Relaxed structures from a DFT study of the L12 Al3Sc(111) / 11.5 Cl atoms per nm² / L12 Al3Sc(111) junction

They can include metastable forms and reference structures, such as a clean host or a free molecule. Learned potentials proposed many of the starting structures, and made any amorphous part.

One of the parted halves (Al47Cl7Sc16), relaxed in r2SCAN with the first 24 atoms held:
70
Lattice="10.0101 0 0 -5.005 8.669 0 0 0 43" pbc="T T F"
Al 3.507 1.284 31.719
Al 8.512 1.284 31.719
Sc 1.004 2.728 31.719
Al 6.01 2.728 31.719
Al -1.498 4.173 31.719
Al 3.507 4.173 31.719
Al 1.004 5.618 31.719
Sc 6.01 5.618 31.719
Al -1.498 7.063 31.719
Al 3.507 7.063 31.719
Al -4.001 8.508 31.719
Sc 1.004 8.508 31.719
Al 0.17 1.284 34.079
Al 5.175 1.284 34.079
Al 2.673 2.728 34.079
Sc 7.678 2.728 34.079
Al 0.17 4.173 34.079
Al 5.175 4.173 34.079
Al -2.332 5.618 34.079
Sc 2.673 5.618 34.079
Al 0.17 7.063 34.079
Al 5.175 7.063 34.079
Sc -2.332 8.508 34.079
Al 2.673 8.508 34.079
Cl 0.808 2.837 18.055
Sc 0.731 2.893 20.311
Cl 4.247 6.644 20.847
Cl 8.427 2.232 20.968
Cl 0.15 5.217 20.971
Cl 1.301 0.617 21.134
Cl 2.991 3.541 21.101
Cl 1.477 8.229 21.813
Sc 9.04 0.083 22.119
Sc 2.322 5.759 22.127
Sc 1.11 8.439 24.38
Al 1.038 2.713 24.535
Al 6.077 5.571 24.511
Al 3.522 1.342 24.551
Al 5.963 2.779 24.573
Al 3.525 4.175 24.572
Al 0.902 5.526 24.638
Al -1.523 6.992 24.575
Al 3.646 6.997 24.564
Al -3.984 8.48 24.601
Al 8.58 1.348 24.653
Al -1.498 4.169 24.665
Al 0.197 1.284 26.923
Al 5.178 1.279 26.913
Al 2.691 2.74 26.904
Al 0.168 4.158 26.942
Al 5.165 4.175 26.905
Al -2.333 5.611 26.936
Al 5.197 7.05 26.902
Al 0.169 7.059 26.923
Al 2.699 8.497 26.909
Sc -2.296 8.511 27.044
Sc 7.66 2.698 27.066
Sc 2.654 5.649 27.06
Al 1.837 1.287 29.35
Sc 4.349 2.727 29.336
Al 1.839 4.163 29.348
Sc -0.658 5.624 29.342
Al 4.346 5.616 29.349
Al -0.649 8.511 29.348
Sc 4.338 8.506 29.323
Al 6.837 1.267 29.356
Al -0.657 2.726 29.359
Al 6.843 4.185 29.35
Al -3.168 7.062 29.35
Al 1.834 7.073 29.357

One of the parted halves (Al46Cl7Sc17), relaxed in r2SCAN with the first 24 atoms held:
70
Lattice="10.0101 0 0 -5.005 8.669 0 0 0 43" pbc="T T F"
Al 1.668 0 6.5
Sc 6.673 0 6.5
Al -0.834 1.445 6.5
Al 4.171 1.445 6.5
Sc 1.668 2.89 6.5
Al 6.673 2.89 6.5
Al -0.834 4.335 6.5
Al 4.171 4.335 6.5
Sc -3.337 5.779 6.5
Al 1.668 5.779 6.5
Al -0.834 7.224 6.5
Al 4.171 7.224 6.5
Sc 3.337 0 8.859
Al 8.342 0 8.859
Al 0.834 1.445 8.859
Al 5.839 1.445 8.859
Sc -1.668 2.89 8.859
Al 3.337 2.89 8.859
Al 0.834 4.335 8.859
Al 5.839 4.335 8.859
Al -1.668 5.779 8.859
Sc 3.337 5.779 8.859
Al -4.171 7.224 8.859
Al 0.834 7.224 8.859
Sc 0.008 0.002 11.245
Al 2.505 1.441 11.239
Al 7.527 1.466 11.221
Al -0.001 2.893 11.235
Sc 5.01 2.878 11.212
Al 2.51 4.334 11.236
Sc -0.013 5.777 11.24
Al 5.018 5.771 11.246
Al 2.508 7.211 11.221
Al -0.023 8.662 11.213
Al -2.502 4.334 11.253
Al -2.507 7.223 11.256
Sc 6.649 0.044 13.486
Al -0.828 1.454 13.612
Al 4.154 1.456 13.62
Sc 1.648 2.886 13.603
Al 6.663 2.907 13.628
Al 4.186 4.304 13.593
Al 1.673 5.776 13.59
Al -0.837 7.212 13.646
Al 4.171 7.212 13.592
Al -0.828 4.339 13.662
Sc -3.31 5.764 13.669
Al -3.365 8.662 13.695
Al 3.393 5.753 15.848
Al 0.916 7.215 15.795
Al 3.301 8.622 15.764
Al 5.819 1.519 15.941
Al 3.402 2.916 15.914
Al 0.842 1.438 16.027
Al 5.718 7.305 16.047
Sc -1.64 2.848 16.128
Al 0.937 4.394 16.093
Al -1.53 5.764 16.097
Sc -1.644 8.635 16.142
Al 5.762 4.318 16.225
Sc 9.249 0.274 18.352
Sc 0.292 6.463 18.435
Cl 1.51 4.325 18.511
Sc -3.011 6.521 18.609
Cl 8.427 2.497 18.691
Cl 5.53 4.575 18.674
Cl -1.306 8.547 18.69
Cl 2.197 7.814 19.321
Cl -4.341 7.992 20.104
Cl -1.309 5.64 20.159

One of the parted halves (Al47Cl3Sc14), relaxed in r2SCAN with the first 24 atoms held:
64
Lattice="10.0101 0 0 -5.005 8.669 0 0 0 43" pbc="T T F"
Al 3.507 1.284 31.719
Al 8.512 1.284 31.719
Sc 1.004 2.728 31.719
Al 6.01 2.728 31.719
Al -1.498 4.173 31.719
Al 3.507 4.173 31.719
Al 1.004 5.618 31.719
Sc 6.01 5.618 31.719
Al -1.498 7.063 31.719
Al 3.507 7.063 31.719
Al -4.001 8.508 31.719
Sc 1.004 8.508 31.719
Al 0.17 1.284 34.079
Al 5.175 1.284 34.079
Al 2.673 2.728 34.079
Sc 7.678 2.728 34.079
Al 0.17 4.173 34.079
Al 5.175 4.173 34.079
Al -2.332 5.618 34.079
Sc 2.673 5.618 34.079
Al 0.17 7.063 34.079
Al 5.175 7.063 34.079
Sc -2.332 8.508 34.079
Al 2.673 8.508 34.079
Cl 4.987 6.989 20.987
Cl 0.412 2.125 21.451
Cl 6.685 0.089 21.861
Sc 9.125 0.07 22.214
Al 0.929 2.587 23.668
Sc 1.147 8.522 24.358
Al 3.47 1.349 24.529
Al 6.077 5.611 24.475
Al -1.449 6.993 24.537
Al 5.905 2.84 24.59
Al -1.478 4.144 24.616
Al 3.446 4.137 24.591
Al 0.934 5.429 24.557
Al 3.682 7.039 24.62
Al -3.939 8.536 24.619
Al 8.664 1.369 24.752
Al 5.169 1.284 26.918
Al 2.668 2.728 26.892
Al 0.159 4.155 26.919
Al 5.153 4.193 26.932
Al -2.322 5.617 26.919
Al 0.171 7.057 26.91
Al 5.205 7.062 26.93
Al 2.694 8.505 26.946
Al 0.21 1.298 26.962
Sc 2.637 5.646 27.011
Sc -2.278 8.507 27.036
Sc 7.638 2.706 27.058
Sc 4.343 2.723 29.341
Al 1.838 4.169 29.341
Al 6.833 4.189 29.346
Sc -0.661 5.62 29.34
Al 4.343 5.616 29.341
Al -3.167 7.058 29.348
Al 1.834 7.075 29.347
Al -0.639 8.504 29.343
Sc 4.341 8.505 29.347
Al 1.843 1.28 29.355
Al 6.835 1.264 29.356
Al -0.665 2.728 29.357

One of the parted halves (Al46Cl4Sc15), relaxed in r2SCAN with the first 24 atoms held:
65
Lattice="10.0101 0 0 -5.005 8.669 0 0 0 43" pbc="T T F"
Al 1.668 0 6.5
Sc 6.673 0 6.5
Al -0.834 1.445 6.5
Al 4.171 1.445 6.5
Sc 1.668 2.89 6.5
Al 6.673 2.89 6.5
Al -0.834 4.335 6.5
Al 4.171 4.335 6.5
Sc -3.337 5.779 6.5
Al 1.668 5.779 6.5
Al -0.834 7.224 6.5
Al 4.171 7.224 6.5
Sc 3.337 0 8.859
Al 8.342 0 8.859
Al 0.834 1.445 8.859
Al 5.839 1.445 8.859
Sc -1.668 2.89 8.859
Al 3.337 2.89 8.859
Al 0.834 4.335 8.859
Al 5.839 4.335 8.859
Al -1.668 5.779 8.859
Sc 3.337 5.779 8.859
Al -4.171 7.224 8.859
Al 0.834 7.224 8.859
Sc 0.006 0 11.244
Al 2.507 1.435 11.249
Al 7.517 1.457 11.206
Al -0.005 2.886 11.235
Al -2.493 4.32 11.221
Al 2.488 4.318 11.225
Sc 0.002 5.782 11.248
Al 5.007 5.775 11.22
Al -2.496 7.233 11.226
Al 2.505 7.218 11.206
Al -0.019 8.667 11.215
Sc 5 2.875 11.263
Sc 6.673 0.018 13.462
Sc -3.297 5.774 13.506
Al 9.143 1.453 13.63
Sc 1.645 2.859 13.59
Al 6.681 2.882 13.642
Al 4.148 4.389 13.602
Al -0.817 4.329 13.657
Al 1.693 5.789 13.672
Al 4.159 7.228 13.663
Al -0.821 7.272 13.666
Al -3.329 8.66 13.689
Al 4.159 1.447 13.763
Al 5.683 4.357 15.829
Al -1.485 5.816 15.892
Al 5.741 7.219 15.897
Al 0.614 1.369 15.954
Al 5.855 1.395 15.964
Al 3.296 3.196 16.026
Al 0.922 4.45 15.954
Al 0.905 7.225 15.953
Al 3.289 8.584 15.979
Sc 8.241 3.001 16.229
Sc -1.752 8.632 16.461
Al 3.51 5.89 16.893
Cl 3.097 2.064 18.001
Sc -3.266 5.685 18.154
Cl 7.879 3.573 18.728
Cl -1.938 7.573 18.901
Cl 4.362 5.78 19.073

One of the parted halves (Al47Cl6Sc16), relaxed in r2SCAN with the first 24 atoms held:
69
Lattice="10.0101 0 0 -5.005 8.669 0 0 0 43" pbc="T T F"
Al 3.507 1.284 31.719
Al 8.512 1.284 31.719
Sc 1.004 2.728 31.719
Al 6.01 2.728 31.719
Al -1.498 4.173 31.719
Al 3.507 4.173 31.719
Al 1.004 5.618 31.719
Sc 6.01 5.618 31.719
Al -1.498 7.063 31.719
Al 3.507 7.063 31.719
Al -4.001 8.508 31.719
Sc 1.004 8.508 31.719
Al 0.17 1.284 34.079
Al 5.175 1.284 34.079
Al 2.673 2.728 34.079
Sc 7.678 2.728 34.079
Al 0.17 4.173 34.079
Al 5.175 4.173 34.079
Al -2.332 5.618 34.079
Sc 2.673 5.618 34.079
Al 0.17 7.063 34.079
Al 5.175 7.063 34.079
Sc -2.332 8.508 34.079
Al 2.673 8.508 34.079
Cl 4.069 6.835 20.674
Cl -0.045 5.405 21.043
Cl 8.225 2.433 21.178
Cl 2.742 3.714 21.318
Cl 1.091 0.881 21.377
Cl 1.286 8.413 21.808
Sc 2.178 6.009 22.037
Sc 8.839 0.173 22.097
Sc 0.381 3.21 22.122
Sc 1.084 8.468 24.415
Al 6.065 5.582 24.514
Al 3.608 7.018 24.512
Al 3.569 1.361 24.57
Al 8.608 1.382 24.64
Al 5.969 2.795 24.593
Al -1.498 4.162 24.604
Al 3.562 4.196 24.609
Al 0.898 5.485 24.562
Al -1.534 7.01 24.556
Al -4.017 8.433 24.617
Al 1.132 2.64 24.819
Al 5.195 1.282 26.933
Al 0.15 4.177 26.941
Al 5.181 4.187 26.927
Al -2.331 5.618 26.915
Al 5.191 7.04 26.902
Al 0.159 7.061 26.914
Al 2.691 8.494 26.903
Al 0.169 1.263 26.967
Al 2.738 2.754 26.985
Sc 2.645 5.646 27.034
Sc -2.307 8.536 27.022
Sc 7.669 2.7 27.054
Al 6.845 4.186 29.346
Sc -0.659 5.623 29.331
Al 4.344 5.616 29.345
Al -3.169 7.061 29.34
Al 1.831 7.073 29.349
Al -0.649 8.505 29.343
Sc 4.334 8.502 29.323
Al 1.839 1.285 29.358
Al 6.838 1.27 29.357
Al -0.656 2.727 29.358
Sc 4.353 2.726 29.353
Al 1.84 4.168 29.351

One of the parted halves (Al46Cl7Sc17), relaxed in r2SCAN with the first 24 atoms held:
70
Lattice="10.0101 0 0 -5.005 8.669 0 0 0 43" pbc="T T F"
Al 1.668 0 6.5
Sc 6.673 0 6.5
Al -0.834 1.445 6.5
Al 4.171 1.445 6.5
Sc 1.668 2.89 6.5
Al 6.673 2.89 6.5
Al -0.834 4.335 6.5
Al 4.171 4.335 6.5
Sc -3.337 5.779 6.5
Al 1.668 5.779 6.5
Al -0.834 7.224 6.5
Al 4.171 7.224 6.5
Sc 3.337 0 8.859
Al 8.342 0 8.859
Al 0.834 1.445 8.859
Al 5.839 1.445 8.859
Sc -1.668 2.89 8.859
Al 3.337 2.89 8.859
Al 0.834 4.335 8.859
Al 5.839 4.335 8.859
Al -1.668 5.779 8.859
Sc 3.337 5.779 8.859
Al -4.171 7.224 8.859
Al 0.834 7.224 8.859
Sc 0.008 -0.001 11.229
Al 2.515 1.432 11.207
Al 7.504 1.444 11.244
Al -0.025 2.889 11.211
Sc 5.004 2.884 11.236
Al 7.503 4.323 11.234
Al 2.513 4.356 11.219
Al 5.009 5.78 11.24
Al -2.495 7.223 11.24
Al 2.501 7.23 11.243
Al -0.007 8.662 11.244
Sc -0.009 5.775 11.261
Sc 1.651 2.881 13.473
Sc 6.634 0.019 13.626
Al 9.15 1.422 13.592
Al 4.155 1.452 13.65
Al -0.837 4.325 13.649
Al 4.171 4.329 13.626
Sc -3.3 5.75 13.602
Al 1.68 5.791 13.628
Al 4.174 7.231 13.608
Al -3.334 8.641 13.603
Al 6.66 2.884 13.662
Al -0.829 7.207 13.695
Al 0.829 1.448 15.783
Al 3.302 2.955 15.909
Al 0.889 4.331 15.86
Al 3.339 5.779 15.884
Al 5.763 7.259 15.909
Al 5.764 1.534 16.047
Al 3.399 8.608 15.951
Sc 3.268 0.021 16.125
Sc -1.634 2.868 16.117
Al -1.637 5.778 16.111
Al 5.751 4.321 16.177
Al 0.879 7.176 16.188
Sc 0.779 1.427 18.465
Sc -0.039 4.99 18.491
Cl 5.423 4.614 18.625
Sc -3.23 6.649 18.59
Cl 1.3 7.079 18.604
Cl 3.06 0.24 18.749
Cl -1.408 2.718 18.751
Cl 1.725 3.493 19.496
Cl 5.003 8.061 19.676
Cl -1.601 5.812 20.229

One of the parted halves (Al47Cl3Sc14), relaxed in r2SCAN with the first 24 atoms held:
64
Lattice="10.0101 0 0 -5.005 8.669 0 0 0 43" pbc="T T F"
Al 3.507 1.284 31.719
Al 8.512 1.284 31.719
Sc 1.004 2.728 31.719
Al 6.01 2.728 31.719
Al -1.498 4.173 31.719
Al 3.507 4.173 31.719
Al 1.004 5.618 31.719
Sc 6.01 5.618 31.719
Al -1.498 7.063 31.719
Al 3.507 7.063 31.719
Al -4.001 8.508 31.719
Sc 1.004 8.508 31.719
Al 0.17 1.284 34.079
Al 5.175 1.284 34.079
Al 2.673 2.728 34.079
Sc 7.678 2.728 34.079
Al 0.17 4.173 34.079
Al 5.175 4.173 34.079
Al -2.332 5.618 34.079
Sc 2.673 5.618 34.079
Al 0.17 7.063 34.079
Al 5.175 7.063 34.079
Sc -2.332 8.508 34.079
Al 2.673 8.508 34.079
Cl 4.293 5.894 20.979
Cl 1.225 3.616 21.456
Cl 1.102 7.868 21.851
Sc 2.353 5.769 22.223
Al 1.092 2.922 23.666
Sc 1.045 8.404 24.349
Al 3.433 1.414 24.54
Al 5.957 2.762 24.546
Al 6.033 5.589 24.452
Al 8.684 1.325 24.567
Al -1.44 4.107 24.649
Al 3.498 4.212 24.592
Al -1.559 6.927 24.621
Al 3.651 7.066 24.583
Al -3.957 8.548 24.599
Al 0.926 5.496 24.737
Al 0.204 1.296 26.896
Al 5.181 1.281 26.894
Al 2.667 2.746 26.879
Al 5.176 4.175 26.897
Al -2.347 5.594 26.933
Al 5.206 7.045 26.91
Al 0.175 7.061 26.943
Al 2.692 8.497 26.896
Al 0.177 4.133 26.959
Sc -2.284 8.512 27.039
Sc 7.665 2.676 27.051
Sc 2.66 5.65 27.093
Al 1.839 1.283 29.347
Al 6.831 1.265 29.348
Sc 4.343 2.728 29.323
Al 6.841 4.177 29.348
Sc -0.663 5.622 29.345
Al -3.168 7.058 29.349
Sc 4.34 8.508 29.323
Al -0.667 2.724 29.362
Al 1.839 4.169 29.363
Al 4.356 5.617 29.355
Al 1.832 7.081 29.364
Al -0.651 8.512 29.354

One of the parted halves (Al46Cl3Sc15), relaxed in r2SCAN with the first 24 atoms held:
64
Lattice="10.0101 0 0 -5.005 8.669 0 0 0 43" pbc="T T F"
Al 1.668 0 6.5
Sc 6.673 0 6.5
Al -0.834 1.445 6.5
Al 4.171 1.445 6.5
Sc 1.668 2.89 6.5
Al 6.673 2.89 6.5
Al -0.834 4.335 6.5
Al 4.171 4.335 6.5
Sc -3.337 5.779 6.5
Al 1.668 5.779 6.5
Al -0.834 7.224 6.5
Al 4.171 7.224 6.5
Sc 3.337 0 8.859
Al 8.342 0 8.859
Al 0.834 1.445 8.859
Al 5.839 1.445 8.859
Sc -1.668 2.89 8.859
Al 3.337 2.89 8.859
Al 0.834 4.335 8.859
Al 5.839 4.335 8.859
Al -1.668 5.779 8.859
Sc 3.337 5.779 8.859
Al -4.171 7.224 8.859
Al 0.834 7.224 8.859
Al 4.993 0.004 11.215
Al 2.511 1.427 11.227
Al 7.516 1.463 11.227
Al -0.012 2.886 11.215
Al 2.504 4.334 11.224
Al 7.51 4.325 11.227
Sc 0.003 5.779 11.234
Al 5.001 5.779 11.238
Al -2.5 7.233 11.227
Al 2.504 7.225 11.224
Sc -0.002 0.002 11.256
Sc 5.003 2.888 11.256
Sc 6.645 0.046 13.507
Sc 1.64 2.843 13.507
Sc -3.295 5.779 13.528
Al -0.825 4.305 13.618
Al -0.825 7.253 13.618
Al 4.144 1.443 13.678
Al 9.149 1.447 13.678
Al 6.645 2.907 13.688
Al 4.148 4.338 13.688
Al 1.68 5.779 13.651
Al 4.148 7.221 13.688
Al -3.365 8.651 13.688
Al -1.443 5.779 15.813
Al 0.919 4.368 15.922
Al 0.919 7.191 15.921
Al 0.758 1.413 16.049
Al 5.763 1.477 16.049
Al 3.307 2.905 16.002
Al 5.692 4.346 15.971
Al 5.692 7.213 15.971
Al 3.307 8.654 16.001
Sc 8.277 2.995 16.242
Al 3.309 5.779 16.155
Sc -1.733 8.564 16.242
Sc -3.011 5.78 18.241
Cl -1.806 3.654 18.707
Cl -1.803 7.903 18.707
Cl 5.064 5.782 19.513

One of the parted halves (Al47Cl7Sc16), relaxed in r2SCAN with the first 24 atoms held:
70
Lattice="10.0101 0 0 -5.005 8.669 0 0 0 43" pbc="T T F"
Al 3.507 1.284 31.719
Al 8.512 1.284 31.719
Sc 1.004 2.728 31.719
Al 6.01 2.728 31.719
Al -1.498 4.173 31.719
Al 3.507 4.173 31.719
Al 1.004 5.618 31.719
Sc 6.01 5.618 31.719
Al -1.498 7.063 31.719
Al 3.507 7.063 31.719
Al -4.001 8.508 31.719
Sc 1.004 8.508 31.719
Al 0.17 1.284 34.079
Al 5.175 1.284 34.079
Al 2.673 2.728 34.079
Sc 7.678 2.728 34.079
Al 0.17 4.173 34.079
Al 5.175 4.173 34.079
Al -2.332 5.618 34.079
Sc 2.673 5.618 34.079
Al 0.17 7.063 34.079
Al 5.175 7.063 34.079
Sc -2.332 8.508 34.079
Al 2.673 8.508 34.079
Cl 3.086 7.165 20.217
Cl 8.159 2.675 21.072
Cl 0.535 5.213 21.135
Cl 0.633 0.527 21.386
Cl 2.891 2.995 21.358
Cl 5.539 5.323 21.497
Sc 8.175 0.324 21.84
Cl 5.722 0.237 21.967
Sc 2.989 5.387 21.958
Sc 0.437 2.946 22.099
Al 5.925 5.574 23.718
Al 3.562 7.078 24.437
Sc 0.974 8.535 24.442
Al 0.959 5.504 24.49
Al 8.598 1.337 24.566
Al 3.491 1.459 24.648
Al -1.537 4.148 24.577
Al -1.621 6.905 24.57
Al -3.994 8.398 24.615
Al 5.962 2.901 24.664
Al 3.568 4.266 24.695
Al 1.055 2.694 24.828
Al 0.157 4.188 26.937
Al -2.358 5.596 26.893
Al 5.193 7.029 26.891
Al 0.162 7.063 26.913
Al 2.687 8.505 26.879
Al 0.178 1.249 26.955
Al 5.187 1.292 26.958
Sc 7.676 2.689 27.045
Al 2.701 2.76 26.997
Al 5.191 4.218 26.95
Sc -2.292 8.512 27.019
Sc 2.648 5.676 27.05
Sc -0.661 5.622 29.325
Al -3.17 7.059 29.341
Al -0.655 8.507 29.349
Sc 4.332 8.503 29.309
Al 1.836 1.282 29.356
Al 6.835 1.271 29.355
Al -0.653 2.725 29.354
Sc 4.346 2.729 29.359
Al 1.835 4.172 29.355
Al 6.85 4.174 29.356
Al 4.341 5.622 29.355
Al 1.825 7.079 29.353
